Relaxed structures from a DFT study of Be in place of Al at the 180° domain wall on (21-30) in wurtzite AlN

They can include metastable forms and reference structures, such as a clean host or a free molecule. Learned potentials proposed many of the starting structures, and made any amorphous part.

The defect with the wall at one place (Al107BeN108, charge -1), relaxed in r2SCAN+rVV10:
216
Lattice="9.9454 0 0 0 8.2116 0 -0.0002 2.931 27.5021" pbc="T T T"
N 2.645 0.241 0.374
N 7.618 0.24 0.372
Al 4.56 0.253 0.372
Al 9.533 0.253 0.369
N 0.158 1.985 0.714
Al 2.073 1.972 0.711
N 5.131 1.985 0.715
Al 7.047 1.972 0.71
N 2.641 5.527 1.396
Al 4.561 5.53 1.398
N 7.614 5.526 1.395
Al 9.534 5.53 1.397
N 0.171 7.28 1.71
Al 2.058 7.274 1.697
N 5.144 7.28 1.711
Al 7.031 7.273 1.696
N 2.654 2.589 2.389
Al 4.546 2.588 2.381
N 7.627 2.589 2.389
Al 9.518 2.588 2.38
N 0.168 4.343 2.728
Al 2.06 4.347 2.718
N 5.141 4.343 2.729
Al 7.033 4.347 2.718
N 2.649 7.866 3.401
Al 4.547 7.868 3.404
N 7.622 7.866 3.401
Al 9.519 7.869 3.403
N 0.163 1.416 3.744
Al 2.062 1.413 3.742
N 5.136 1.416 3.744
Al 7.035 1.413 3.742
N 2.65 4.93 4.419
Al 4.547 4.93 4.422
N 7.623 4.93 4.419
Al 9.52 4.93 4.422
N 0.163 6.691 4.757
Al 2.063 6.691 4.755
N 5.136 6.691 4.757
Al 7.036 6.691 4.755
N 2.649 1.999 5.438
Al 4.549 1.999 5.44
N 7.622 1.999 5.438
Al 9.522 1.999 5.44
N 0.163 3.76 5.776
Al 2.061 3.76 5.774
N 5.136 3.76 5.776
Al 7.034 3.76 5.774
N 2.649 7.274 6.451
Al 4.548 7.277 6.453
N 7.622 7.274 6.451
Al 9.521 7.277 6.454
N 0.163 0.824 6.794
Al 2.06 0.822 6.792
N 5.136 0.824 6.793
Al 7.033 0.822 6.792
N 2.654 4.348 7.466
Al 4.547 4.343 7.477
N 7.627 4.347 7.466
Al 9.52 4.343 7.478
N 0.168 6.101 7.807
Al 2.059 6.102 7.815
N 5.141 6.101 7.806
Al 7.032 6.102 7.816
N 2.657 1.41 8.484
Al 4.545 1.417 8.499
N 7.63 1.41 8.484
Al 9.517 1.417 8.499
N 0.154 3.164 8.801
Al 2.074 3.161 8.797
N 5.128 3.163 8.799
Al 7.048 3.161 8.798
N 2.644 6.705 9.48
Al 4.56 6.718 9.485
N 7.617 6.704 9.482
Al 9.533 6.718 9.488
N 0.159 8.45 9.822
Al 2.073 8.438 9.823
N 5.132 8.449 9.821
Al 7.047 8.437 9.824
Al 0.259 3.772 10.589
N 2.175 3.759 10.571
Al 5.232 3.771 10.586
N 7.147 3.759 10.572
Al 2.745 5.491 10.924
N 4.661 5.504 10.912
Al 7.719 5.49 10.927
N 9.634 5.505 10.916
Al 0.257 9.049 11.614
N 2.178 9.045 11.593
Al 5.229 9.048 11.612
N 7.15 9.045 11.595
Al 2.758 2.58 11.911
N 4.646 2.586 11.908
Al 7.732 2.58 11.913
N 9.619 2.587 11.911
Al 0.269 6.106 12.604
N 2.161 6.108 12.586
Al 5.244 6.106 12.595
N 7.134 6.108 12.59
Al 2.753 7.865 12.932
N 4.646 7.86 12.926
Al 7.729 7.866 12.934
N 9.619 7.863 12.929
Al 0.265 3.178 13.625
N 2.163 3.173 13.598
Al 5.239 3.175 13.616
N 7.136 3.173 13.6
N 4.648 4.933 13.939
Al 2.748 4.931 13.957
Al 7.727 4.931 13.962
N 9.622 4.934 13.95
N 2.162 8.449 14.615
Al 5.237 8.449 14.633
Al 0.263 8.452 14.641
N 7.133 8.45 14.619
Al 2.744 2 14.968
N 4.646 1.997 14.953
Al 7.724 2.001 14.971
N 9.62 2.001 14.962
N 2.156 5.519 15.63
N 7.13 5.513 15.641
Al 0.256 5.505 15.686
Al 5.231 5.51 15.65
Al 2.743 7.273 15.981
N 4.644 7.274 15.971
Al 7.721 7.272 15.984
N 9.614 7.275 15.969
N 2.155 2.579 16.647
Al 0.254 2.609 16.685
Al 5.23 2.591 16.659
N 7.129 2.588 16.652
Al 2.703 4.35 17.017
N 4.62 4.341 16.985
Al 7.76 4.348 17.018
N 9.636 4.354 17.037
Al 0.253 7.826 17.686
N 2.155 7.862 17.66
Al 5.228 7.856 17.676
N 7.126 7.855 17.669
Al 2.738 9.617 18.003
N 4.641 9.62 18.001
Al 7.721 9.615 18.005
N 9.613 9.603 18
Be 0.284 4.928 18.679
N 2.106 4.929 18.679
Al 5.212 4.929 18.679
N 7.099 4.929 18.679
N 9.636 6.631 19.006
Al 2.702 6.66 19.011
N 4.619 6.687 19.018
Al 7.759 6.66 19.01
Al 0.252 10.24 19.677
N 2.154 10.203 19.693
Al 5.228 10.217 19.692
N 7.127 10.216 19.694
Al 2.703 3.772 20.006
N 4.619 3.755 20.032
Al 7.76 3.771 20.004
N 9.636 3.786 19.989
Al 0.253 7.252 20.671
N 2.155 7.277 20.716
Al 5.23 7.273 20.695
N 7.129 7.274 20.703
Al 2.74 9.033 21.035
N 4.643 9.034 21.049
Al 7.725 9.034 21.031
N 9.619 9.031 21.037
Al 0.255 4.349 21.67
N 2.156 4.346 21.729
Al 5.231 4.34 21.706
N 7.13 4.344 21.716
Al 7.722 6.101 22.048
Al 2.744 6.101 22.051
N 4.645 6.102 22.064
N 9.615 6.104 22.065
Al 0.259 9.622 22.719
N 2.16 9.623 22.743
Al 5.234 9.622 22.731
N 7.133 9.622 22.74
Al 2.747 3.173 23.06
N 4.647 3.171 23.079
Al 7.727 3.173 23.054
N 9.622 3.174 23.067
Al 0.264 6.689 23.738
Al 5.237 6.689 23.743
N 2.163 6.688 23.76
N 7.134 6.687 23.757
Al 2.752 8.446 24.08
N 4.65 8.447 24.099
Al 7.727 8.446 24.078
N 9.624 8.449 24.096
Al 0.267 3.756 24.754
N 2.16 3.76 24.77
Al 5.241 3.755 24.763
N 7.133 3.76 24.766
Al 2.756 5.513 25.104
N 4.647 5.512 25.111
Al 7.73 5.514 25.102
N 9.62 5.513 25.11
Al 0.272 9.042 25.783
N 2.16 9.035 25.789
Al 5.245 9.041 25.786
N 7.133 9.034 25.787
Al 2.742 10.785 26.085
N 4.664 10.788 26.103
Al 7.717 10.785 26.082
N 9.637 10.789 26.099
Al 0.259 6.13 26.772
N 2.175 6.117 26.786
Al 5.232 6.13 26.774
N 7.148 6.117 26.784
Al 7.718 7.85 27.11
Al 2.745 7.85 27.111
N 4.661 7.862 27.126
N 9.633 7.863 27.124

The defect with the wall at one place (Al107BeN108, charge -1), relaxed in r2SCAN+rVV10:
216
Lattice="9.9454 0 0 0 8.2116 0 -0.0002 2.931 27.5021" pbc="T T T"
N 2.637 0.241 0.378
N 7.61 0.241 0.377
Al 4.552 0.253 0.392
Al 9.525 0.254 0.395
N 0.15 1.987 0.722
Al 2.066 1.972 0.733
N 5.123 1.986 0.718
Al 7.04 1.972 0.73
N 2.635 5.527 1.401
Al 4.555 5.529 1.418
N 7.607 5.527 1.399
Al 9.528 5.53 1.42
N 0.165 7.281 1.717
Al 2.052 7.274 1.719
N 5.139 7.279 1.714
Al 7.027 7.274 1.717
N 2.65 2.59 2.396
Al 4.541 2.587 2.4
N 7.624 2.59 2.392
Al 9.515 2.588 2.41
N 0.165 4.344 2.735
Al 2.056 4.347 2.74
N 5.138 4.342 2.732
Al 7.031 4.347 2.738
N 2.649 7.866 3.406
Al 4.545 7.868 3.422
N 7.621 7.866 3.403
Al 9.519 7.871 3.431
N 5.137 1.414 3.745
N 0.163 1.416 3.756
Al 2.058 1.412 3.768
Al 7.037 1.413 3.763
N 2.652 4.932 4.425
Al 4.548 4.93 4.439
N 7.623 4.931 4.421
Al 9.521 4.933 4.447
N 0.165 6.694 4.768
Al 2.061 6.694 4.777
N 5.139 6.69 4.759
Al 7.041 6.693 4.774
N 2.655 1.994 5.447
N 7.628 2.002 5.435
Al 4.554 1.992 5.456
Al 9.529 1.986 5.492
N 0.172 3.757 5.775
Al 2.064 3.754 5.79
N 5.141 3.756 5.777
Al 7.042 3.755 5.787
N 2.656 7.281 6.458
Al 4.555 7.285 6.465
N 7.63 7.272 6.453
Al 9.531 7.302 6.491
N 0.149 0.836 6.842
Al 2.025 0.83 6.824
N 5.164 0.823 6.791
Al 7.082 0.832 6.823
N 2.659 4.337 7.475
Al 4.557 4.338 7.482
N 7.63 4.344 7.466
Al 9.532 4.308 7.492
N 0.172 6.085 7.806
Al 2.064 6.097 7.811
N 5.144 6.101 7.807
Al 7.047 6.099 7.809
N 2.686 1.411 8.485
Al 4.572 1.411 8.485
N 7.678 1.411 8.485
Be 9.502 1.41 8.485
N 0.149 3.113 8.812
Al 2.026 3.142 8.816
Al 7.083 3.142 8.817
N 5.166 3.169 8.824
N 2.658 6.697 9.499
Al 4.557 6.699 9.498
N 7.631 6.685 9.499
Al 9.533 6.722 9.484
N 5.165 8.448 9.838
N 0.149 8.479 9.795
Al 2.025 8.464 9.81
Al 7.083 8.465 9.812
Al 9.532 3.734 10.477
N 2.656 3.756 10.509
Al 4.555 3.755 10.501
N 7.63 3.759 10.522
N 0.166 5.513 10.843
Al 2.06 5.515 10.837
Al 7.045 5.515 10.841
N 5.142 5.516 10.855
N 2.655 9.037 11.521
Al 4.554 9.034 11.512
N 7.629 9.039 11.535
Al 9.53 9.042 11.476
N 0.17 2.586 11.871
Al 2.063 2.583 11.854
N 5.14 2.583 11.87
Al 7.041 2.583 11.857
N 2.651 6.103 12.546
Al 4.55 6.103 12.537
N 7.624 6.104 12.55
Al 9.525 6.104 12.525
N 0.163 7.868 12.873
Al 2.058 7.867 12.86
N 5.138 7.864 12.885
Al 7.038 7.867 12.866
Al 4.548 3.17 13.549
Al 9.521 3.171 13.544
N 2.651 3.169 13.563
N 7.621 3.17 13.566
N 0.161 4.931 13.902
Al 2.057 4.927 13.884
N 5.135 4.929 13.905
Al 7.033 4.928 13.886
Al 4.543 8.448 14.569
Al 9.517 8.449 14.56
N 2.651 8.453 14.572
N 7.624 8.453 14.577
N 0.164 1.995 14.916
Al 2.054 1.996 14.908
N 5.137 1.994 14.917
Al 7.029 1.995 14.91
N 2.652 5.516 15.593
Al 4.539 5.523 15.592
N 7.625 5.517 15.596
Al 9.512 5.524 15.589
N 0.148 7.271 15.905
Al 2.068 7.267 15.888
N 5.121 7.269 15.909
Al 7.042 7.267 15.891
N 2.637 2.598 16.59
Al 4.553 2.612 16.58
N 7.609 2.599 16.592
Al 9.525 2.612 16.578
N 0.151 4.344 16.93
Al 2.066 4.332 16.916
N 5.124 4.344 16.932
Al 7.039 4.332 16.918
Al 0.251 7.877 17.677
N 2.166 7.864 17.68
Al 5.225 7.877 17.68
N 7.139 7.865 17.682
Al 2.738 9.596 18.018
N 4.653 9.609 18.023
Al 7.712 9.596 18.019
N 9.627 9.61 18.022
Al 0.25 4.942 18.706
N 2.171 4.939 18.703
Al 5.223 4.942 18.707
N 7.143 4.939 18.704
Al 2.753 6.686 19.004
N 4.641 6.693 19.019
Al 7.726 6.686 19.005
N 9.614 6.693 19.018
Al 0.266 10.212 19.689
N 2.158 10.213 19.697
Al 5.239 10.212 19.689
N 7.13 10.214 19.698
Al 2.751 3.76 20.026
N 4.644 3.755 20.037
Al 7.724 3.76 20.026
N 9.616 3.756 20.037
Al 0.265 7.281 20.712
N 2.163 7.279 20.709
Al 5.238 7.281 20.712
N 7.136 7.279 20.709
Al 2.75 9.037 21.05
N 4.649 9.04 21.052
Al 7.723 9.037 21.051
N 9.622 9.04 21.052
Al 0.265 4.343 21.73
N 2.162 4.343 21.727
Al 5.237 4.343 21.73
N 7.135 4.343 21.727
Al 2.749 6.104 22.063
N 4.649 6.104 22.065
Al 7.722 6.104 22.064
N 9.622 6.104 22.065
Al 0.263 9.623 22.748
N 2.163 9.623 22.746
Al 5.235 9.623 22.748
N 7.135 9.623 22.746
Al 2.751 3.173 23.082
N 4.649 3.173 23.084
Al 7.724 3.173 23.082
N 9.621 3.173 23.084
Al 0.264 6.69 23.762
N 2.162 6.687 23.759
Al 5.237 6.69 23.761
N 7.135 6.687 23.759
Al 2.752 8.446 24.1
N 4.649 8.448 24.102
Al 7.724 8.446 24.1
N 9.622 8.449 24.102
Al 0.265 3.756 24.786
N 2.157 3.76 24.774
Al 5.238 3.756 24.785
N 7.13 3.76 24.774
Al 2.752 5.515 25.124
N 4.644 5.514 25.114
Al 7.726 5.515 25.123
N 9.617 5.514 25.115
Al 0.267 9.041 25.808
N 2.155 9.034 25.792
Al 5.24 9.041 25.807
N 7.128 9.034 25.792
Al 2.736 10.785 26.106
N 4.657 10.788 26.107
Al 7.71 10.785 26.105
N 9.63 10.788 26.109
Al 0.252 6.131 26.796
N 2.167 6.117 26.79
Al 5.225 6.131 26.793
N 7.14 6.118 26.788
Al 2.737 7.85 27.132
N 4.652 7.862 27.129
Al 7.712 7.85 27.131
N 9.626 7.863 27.131

The defect with the wall at one place (Al107BeN108, charge -1), relaxed in r2SCAN+rVV10:
216
Lattice="9.9454 0 0 0 8.2116 0 -0.0002 2.931 27.5021" pbc="T T T"
N 2.641 0.24 0.374
N 7.613 0.24 0.373
Al 4.556 0.253 0.381
Al 9.528 0.253 0.381
N 0.153 1.986 0.715
Al 2.069 1.972 0.719
N 5.126 1.986 0.715
Al 7.042 1.972 0.719
N 2.636 5.526 1.396
Al 4.557 5.53 1.407
N 7.609 5.526 1.396
Al 9.529 5.53 1.407
N 0.166 7.281 1.712
Al 2.054 7.273 1.706
N 5.139 7.28 1.712
Al 7.026 7.273 1.706
N 2.649 2.589 2.39
Al 4.541 2.588 2.389
N 7.622 2.589 2.39
Al 9.514 2.588 2.39
N 0.163 4.343 2.731
Al 2.055 4.347 2.727
N 5.136 4.343 2.73
Al 7.029 4.347 2.728
N 2.644 7.866 3.401
Al 4.542 7.869 3.413
N 7.617 7.866 3.402
Al 9.515 7.869 3.414
N 0.158 1.416 3.745
N 5.131 1.416 3.744
Al 2.057 1.413 3.752
Al 7.03 1.413 3.752
N 2.645 4.93 4.42
Al 4.543 4.93 4.431
N 7.618 4.93 4.42
Al 9.515 4.93 4.433
N 0.159 6.692 4.758
Al 2.058 6.692 4.764
N 5.131 6.691 4.757
Al 7.031 6.692 4.764
N 2.645 1.999 5.439
Al 4.545 1.999 5.449
N 7.618 1.999 5.439
Al 9.518 1.999 5.451
N 0.159 3.761 5.779
Al 2.056 3.76 5.783
N 5.132 3.76 5.776
Al 7.03 3.76 5.784
N 2.646 7.275 6.451
Al 4.544 7.277 6.461
N 7.618 7.274 6.451
Al 9.517 7.278 6.463
N 0.158 0.825 6.796
Al 2.055 0.822 6.801
N 5.131 0.824 6.794
Al 7.029 0.822 6.801
N 2.65 4.347 7.467
Al 4.542 4.342 7.486
N 7.624 4.347 7.469
Al 9.517 4.343 7.493
N 0.164 6.102 7.807
Al 2.054 6.102 7.822
N 5.137 6.1 7.805
Al 7.029 6.102 7.823
N 2.652 1.411 8.485
Al 4.539 1.418 8.507
N 7.627 1.409 8.484
Al 9.515 1.419 8.513
N 0.149 3.164 8.809
Al 2.064 3.162 8.808
N 5.127 3.162 8.799
Al 7.048 3.16 8.809
N 2.643 6.707 9.479
Al 4.557 6.719 9.49
N 7.614 6.705 9.482
Al 9.532 6.72 9.497
Al 2.063 8.438 9.832
N 5.131 8.449 9.82
Al 7.047 8.439 9.832
N 0.154 8.452 9.829
Al 0.257 3.755 10.63
N 2.174 3.76 10.569
Al 5.225 3.764 10.594
N 7.141 3.752 10.579
Al 2.739 5.487 10.922
N 4.658 5.502 10.909
Al 7.719 5.482 10.924
N 9.63 5.499 10.906
N 2.178 9.04 11.594
N 7.144 9.049 11.598
Al 0.254 9.072 11.637
Al 5.223 9.055 11.611
Al 2.718 2.586 11.933
N 4.622 2.583 11.907
Al 7.77 2.583 11.929
N 9.636 2.595 11.955
Al 0.263 6.069 12.601
N 2.158 6.107 12.581
Al 5.24 6.099 12.59
N 7.131 6.099 12.589
N 9.617 7.841 12.921
Al 2.748 7.859 12.921
N 4.644 7.856 12.924
Al 7.73 7.857 12.92
Be 0.294 3.174 13.606
N 2.113 3.171 13.597
Al 5.221 3.174 13.603
N 7.106 3.171 13.597
Al 2.708 4.901 13.932
N 4.626 4.931 13.936
Al 7.766 4.9 13.93
N 9.643 4.874 13.925
N 2.159 8.443 14.614
Al 0.259 8.479 14.601
Al 5.236 8.457 14.615
N 7.133 8.455 14.614
Al 2.707 2.012 14.924
Al 7.764 2.011 14.922
N 9.642 2.025 14.909
N 4.625 1.995 14.951
Al 0.258 5.493 15.591
N 2.16 5.518 15.636
Al 5.235 5.514 15.614
N 7.133 5.514 15.622
Al 2.745 7.274 15.955
N 4.647 7.274 15.969
Al 7.729 7.274 15.95
N 9.623 7.271 15.957
Al 0.259 2.59 16.59
N 2.16 2.586 16.649
Al 5.235 2.581 16.626
N 7.134 2.583 16.636
Al 2.747 4.342 16.97
N 4.649 4.342 16.983
Al 7.725 4.342 16.967
N 9.618 4.345 16.985
Al 0.263 7.863 17.637
Al 5.239 7.862 17.649
N 2.163 7.863 17.662
N 7.136 7.862 17.658
Al 2.748 9.624 17.983
N 4.649 9.621 17.999
Al 7.728 9.624 17.977
N 9.624 9.625 17.987
Al 0.266 4.93 18.659
N 2.165 4.931 18.679
Al 5.239 4.929 18.664
N 7.136 4.93 18.676
Al 2.751 6.69 19.003
N 4.651 6.689 19.017
Al 7.727 6.69 19.001
N 9.624 6.691 19.014
Al 0.266 10.209 19.671
N 2.165 10.209 19.693
Al 5.24 10.208 19.68
N 7.139 10.208 19.689
Al 2.753 3.757 20.02
N 4.652 3.756 20.032
Al 7.727 3.757 20.017
N 9.625 3.758 20.03
Al 0.268 7.277 20.696
N 2.166 7.277 20.71
Al 5.241 7.276 20.699
N 7.139 7.276 20.708
Al 2.754 9.037 21.038
N 4.653 9.036 21.049
Al 7.728 9.037 21.035
N 9.626 9.038 21.045
Al 0.268 4.343 21.714
N 2.166 4.343 21.724
Al 5.241 4.343 21.715
N 7.139 4.343 21.723
Al 2.754 6.103 22.055
N 4.653 6.103 22.064
Al 7.728 6.103 22.054
N 9.626 6.104 22.063
Al 0.267 9.623 22.733
N 2.167 9.622 22.743
Al 5.24 9.622 22.736
N 7.14 9.622 22.741
Al 2.756 3.172 23.07
N 4.653 3.172 23.08
Al 7.729 3.172 23.069
N 9.626 3.173 23.079
Al 0.269 6.69 23.749
N 2.167 6.687 23.757
Al 5.241 6.689 23.75
N 7.14 6.687 23.756
Al 2.756 8.446 24.088
N 4.654 8.448 24.099
Al 7.729 8.446 24.087
N 9.627 8.449 24.098
Al 0.27 3.756 24.773
N 2.162 3.76 24.77
Al 5.242 3.756 24.773
N 7.135 3.76 24.77
Al 2.757 5.514 25.112
N 4.649 5.513 25.111
Al 7.73 5.514 25.112
N 9.621 5.513 25.111
Al 0.272 9.041 25.794
N 2.159 9.034 25.788
Al 5.245 9.041 25.795
N 7.132 9.034 25.788
Al 2.741 10.785 26.093
N 4.662 10.788 26.104
Al 7.714 10.785 26.093
N 9.635 10.788 26.104
Al 0.256 6.131 26.782
N 2.172 6.117 26.786
Al 5.229 6.131 26.782
N 7.145 6.117 26.786
Al 2.742 7.85 27.12
Al 7.715 7.85 27.12
N 4.657 7.863 27.127
N 9.63 7.863 27.127

The defect with the wall at one place (Al107BeN108, charge -1), relaxed in r2SCAN+rVV10:
216
Lattice="9.9454 0 0 0 8.2116 0 -0.0002 2.931 27.5021" pbc="T T T"
N 2.641 0.24 0.374
N 7.613 0.24 0.374
Al 4.556 0.253 0.381
Al 9.528 0.253 0.381
N 0.153 1.986 0.715
Al 2.069 1.972 0.718
N 5.126 1.986 0.715
Al 7.042 1.972 0.719
N 2.636 5.526 1.396
Al 4.557 5.53 1.408
N 7.608 5.526 1.397
Al 9.529 5.53 1.408
N 0.166 7.28 1.712
Al 2.053 7.273 1.706
N 5.139 7.28 1.712
Al 7.026 7.273 1.706
N 2.649 2.59 2.389
Al 4.541 2.588 2.389
N 7.622 2.59 2.389
Al 9.513 2.589 2.389
N 0.163 4.343 2.731
Al 2.056 4.347 2.728
N 5.136 4.343 2.731
Al 7.029 4.347 2.729
N 2.644 7.866 3.401
Al 4.542 7.868 3.413
N 7.617 7.866 3.402
Al 9.514 7.869 3.414
N 0.159 1.416 3.743
Al 2.057 1.413 3.75
N 5.131 1.416 3.743
Al 7.03 1.413 3.75
N 2.645 4.931 4.42
Al 4.543 4.931 4.432
N 7.618 4.93 4.422
Al 9.515 4.931 4.433
N 0.158 6.693 4.759
Al 2.058 6.692 4.764
N 5.131 6.692 4.758
Al 7.031 6.692 4.766
N 2.645 2 5.436
Al 4.544 1.999 5.446
N 7.618 1.999 5.436
Al 9.517 2 5.447
N 0.159 3.76 5.779
Al 2.057 3.76 5.785
N 5.133 3.758 5.777
Al 7.031 3.759 5.788
N 2.646 7.278 6.452
Al 4.545 7.277 6.465
N 7.618 7.277 6.454
Al 9.518 7.278 6.466
N 0.159 0.828 6.792
Al 2.056 0.827 6.799
N 5.132 0.827 6.791
Al 7.03 0.827 6.801
N 2.647 4.343 7.468
Al 4.546 4.343 7.482
N 7.618 4.341 7.473
Al 9.517 4.345 7.488
N 0.159 6.105 7.81
Al 2.056 6.102 7.816
N 5.133 6.103 7.809
Al 7.03 6.101 7.819
N 2.652 1.415 8.482
Al 4.544 1.41 8.502
N 7.624 1.414 8.483
Al 9.517 1.413 8.506
N 0.165 3.168 8.827
Al 2.052 3.169 8.837
N 5.139 3.166 8.826
Al 7.034 3.169 8.852
N 2.656 6.693 9.497
Al 4.543 6.696 9.523
N 7.626 6.689 9.504
Al 9.514 6.699 9.527
N 0.148 8.447 9.822
Al 2.064 8.441 9.822
N 5.129 8.441 9.816
Al 7.049 8.442 9.825
N 2.634 3.777 10.491
Al 4.544 3.778 10.511
N 7.627 3.766 10.507
Al 9.553 3.772 10.542
N 0.159 5.519 10.83
Al 2.065 5.508 10.839
N 5.13 5.51 10.835
Al 7.048 5.494 10.845
N 2.173 9.034 11.585
N 7.143 9.044 11.594
Al 0.257 9.076 11.628
Al 5.225 9.06 11.604
N 4.627 2.567 11.929
Al 2.688 2.571 11.956
Al 7.767 2.556 11.967
N 9.661 2.589 11.979
Al 0.251 6.078 12.635
N 2.178 6.112 12.604
Al 5.223 6.107 12.626
N 7.143 6.104 12.615
N 9.615 7.845 12.917
Al 2.753 7.855 12.916
N 4.644 7.861 12.921
Al 7.733 7.85 12.917
Be 0.297 3.171 13.595
N 2.105 3.176 13.603
Al 5.224 3.172 13.595
N 7.104 3.172 13.601
Al 2.712 4.902 13.928
N 4.622 4.924 13.94
Al 7.768 4.902 13.925
N 9.639 4.869 13.927
N 2.161 8.447 14.61
Al 0.259 8.483 14.6
Al 5.236 8.461 14.614
N 7.134 8.457 14.611
Al 2.708 2.014 14.927
Al 7.764 2.01 14.93
N 9.64 2.024 14.913
N 4.626 1.998 14.952
Al 0.26 5.49 15.593
N 2.16 5.516 15.636
Al 5.236 5.512 15.617
N 7.134 5.512 15.623
Al 7.728 7.273 15.948
Al 2.744 7.274 15.952
N 4.648 7.274 15.966
N 9.624 7.27 15.954
Al 0.259 2.589 16.592
Al 5.234 2.582 16.627
N 7.133 2.584 16.639
N 2.16 2.586 16.65
Al 2.747 4.342 16.971
N 4.648 4.342 16.985
Al 7.725 4.342 16.968
N 9.618 4.344 16.986
Al 0.263 7.862 17.636
Al 5.238 7.862 17.648
N 2.163 7.863 17.66
N 7.136 7.861 17.657
Al 2.748 9.624 17.983
N 4.649 9.621 17.999
Al 7.728 9.623 17.978
N 9.624 9.624 17.988
Al 0.266 4.929 18.659
N 2.164 4.931 18.68
Al 5.238 4.929 18.665
N 7.135 4.93 18.677
Al 2.751 6.69 19.002
N 4.65 6.689 19.016
Al 7.727 6.69 19.001
N 9.624 6.691 19.013
Al 0.266 10.209 19.671
N 2.165 10.208 19.693
Al 5.24 10.208 19.68
N 7.138 10.208 19.689
Al 2.752 3.756 20.02
N 4.651 3.756 20.032
Al 7.727 3.756 20.018
N 9.624 3.757 20.03
Al 0.267 7.277 20.695
N 2.166 7.276 20.709
Al 5.24 7.276 20.698
N 7.138 7.276 20.708
Al 2.753 9.036 21.038
N 4.652 9.036 21.049
Al 7.728 9.037 21.035
N 9.626 9.037 21.046
Al 0.267 4.342 21.714
N 2.166 4.343 21.725
Al 5.24 4.342 21.716
N 7.139 4.343 21.723
Al 2.754 6.103 22.055
N 4.653 6.103 22.064
Al 7.727 6.103 22.054
N 9.625 6.103 22.062
Al 0.267 9.622 22.734
N 2.167 9.622 22.743
Al 5.24 9.622 22.736
N 7.14 9.622 22.741
Al 2.755 3.171 23.07
N 4.653 3.172 23.08
Al 7.729 3.171 23.069
N 9.625 3.172 23.079
Al 0.268 6.689 23.749
N 2.167 6.687 23.757
Al 5.241 6.689 23.75
N 7.139 6.686 23.756
Al 2.756 8.445 24.088
N 4.653 8.448 24.099
Al 7.729 8.445 24.087
N 9.626 8.448 24.098
Al 0.269 3.755 24.773
N 2.162 3.76 24.77
Al 5.242 3.755 24.773
N 7.134 3.76 24.77
Al 2.757 5.514 25.112
N 4.648 5.513 25.111
Al 7.73 5.514 25.111
N 9.621 5.513 25.11
Al 0.271 9.041 25.794
N 2.159 9.034 25.788
Al 5.244 9.041 25.795
N 7.132 9.034 25.788
Al 2.741 10.784 26.093
N 4.662 10.788 26.105
Al 7.714 10.784 26.093
N 9.635 10.788 26.104
Al 0.256 6.131 26.782
N 2.172 6.117 26.785
Al 5.229 6.131 26.782
N 7.145 6.117 26.785
Al 2.742 7.85 27.12
Al 7.715 7.85 27.12
N 4.657 7.862 27.127
N 9.63 7.863 27.127
